Relaxed crystal structures

MnSnN2 (Pna21), relaxed in r2SCAN+rVV10:
{"group": "Pna2_1", "cell": {"a": 5.856, "b": 6.848, "c": 5.549}, "sites": [["Mn", "4a", 0.08, 0.6249, 0], ["Sn", "4a", 0.0838, 0.1244, -0.0006], ["N", "4a", 0.081, 0.1222, 0.3734], ["N", "4a", 0.0842, 0.6285, 0.3761]]}

SrMnSn (P4/nmm), relaxed in r2SCAN+rVV10:
{"group": "P4/nmm", "origin": 2, "cell": {"a": 4.652, "c": 7.656}, "sites": [["Mn", "2a", 0.75, 0.25, 0], ["Sn", "2c", 0.25, 0.25, 0.2114], ["Sr", "2c", 0.25, 0.25, 0.6739]]}

CaMnSn (P4/nmm), relaxed in r2SCAN+rVV10:
{"group": "P4/nmm", "origin": 2, "cell": {"a": 4.484, "c": 7.395}, "sites": [["Mn", "2a", 0.75, 0.25, 0], ["Sn", "2c", 0.25, 0.25, 0.2269], ["Ca", "2c", 0.25, 0.25, 0.673]]}

MgMnSn (P4/nmm), relaxed in r2SCAN+rVV10:
{"group": "P4/nmm", "origin": 2, "cell": {"a": 4.259, "c": 6.832}, "sites": [["Mn", "2a", 0.75, 0.25, 0], ["Sn", "2c", 0.25, 0.25, 0.2574], ["Mg", "2c", 0.25, 0.25, 0.6829]]}

CaMnGe (P4/nmm), relaxed in r2SCAN+rVV10:
{"group": "P4/nmm", "origin": 2, "cell": {"a": 4.221, "c": 7.101}, "sites": [["Mn", "2a", 0.75, 0.25, 0], ["Ge", "2c", 0.25, 0.25, 0.2185], ["Ca", "2c", 0.25, 0.25, 0.6663]]}

Ca2Mn2SnGe (P4mm), relaxed in r2SCAN+rVV10:
{"group": "P4mm", "cell": {"a": 4.352, "c": 7.264}, "sites": [["Mn", "2c", 0.5, 0, 0], ["Sn", "1a", 0, 0, 0.2364], ["Ge", "1b", 0.5, 0.5, 0.7918], ["Ca", "1a", 0, 0, 0.6847], ["Ca", "1b", 0.5, 0.5, 0.349]]}

CaMnSi (P4/nmm), relaxed in r2SCAN+rVV10:
{"group": "P4/nmm", "origin": 2, "cell": {"a": 4.182, "c": 7.036}, "sites": [["Mn", "2a", 0.75, 0.25, 0], ["Si", "2c", 0.25, 0.25, 0.2097], ["Ca", "2c", 0.25, 0.25, 0.6668]]}

LaMnSnH (P4/nmm), relaxed in r2SCAN+rVV10:
{"group": "P4/nmm", "origin": 2, "cell": {"a": 4.385, "c": 8.181}, "sites": [["Mn", "2a", 0.75, 0.25, 0], ["Sn", "2c", 0.25, 0.25, 0.2037], ["La", "2c", 0.25, 0.25, 0.6449], ["H", "2b", 0.75, 0.25, 0.5]]}

Ca3Mn3SnGe2 (P4/nmm), relaxed in r2SCAN+rVV10:
{"group": "P4/nmm", "origin": 2, "cell": {"a": 4.308, "c": 21.643}, "sites": [["Mn", "2a", 0.75, 0.25, 0], ["Mn", "4f", 0.75, 0.25, 0.3379], ["Ge", "2c", 0.25, 0.25, 0.0705], ["Ge", "2c", 0.25, 0.25, 0.4082], ["Sn", "2c", 0.25, 0.25, 0.7423], ["Ca", "2c", 0.25, 0.25, 0.2192], ["Ca", "2c", 0.25, 0.25, 0.554], ["Ca", "2c", 0.25, 0.25, 0.8937]]}

Ca3Mn3SnGe2 (Cmme), relaxed in r2SCAN+rVV10:
{"group": "Cmme", "cell": {"a": 18.347, "b": 6.106, "c": 7.178}, "sites": [["Mn", "4a", 0.25, 0, 0], ["Mn", "8h", 0.0914, 0, 0], ["Sn", "4g", 0, 0.25, 0.2239], ["Ge", "8n", 0.331, 0.25, 0.2191], ["Ca", "4g", 0, 0.25, 0.6793], ["Ca", "8n", 0.3303, 0.25, 0.6632]]}

MnSnO3 (R3c), relaxed in r2SCAN+rVV10:
{"group": "R3c", "cell": {"a": 5.366, "c": 14.003}, "sites": [["Mn", "6a", 0, 0, 0.286], ["Sn", "6a", 0, 0, 0.0042], ["O", "18b", 0.0468, 0.3557, 0.0734]]}
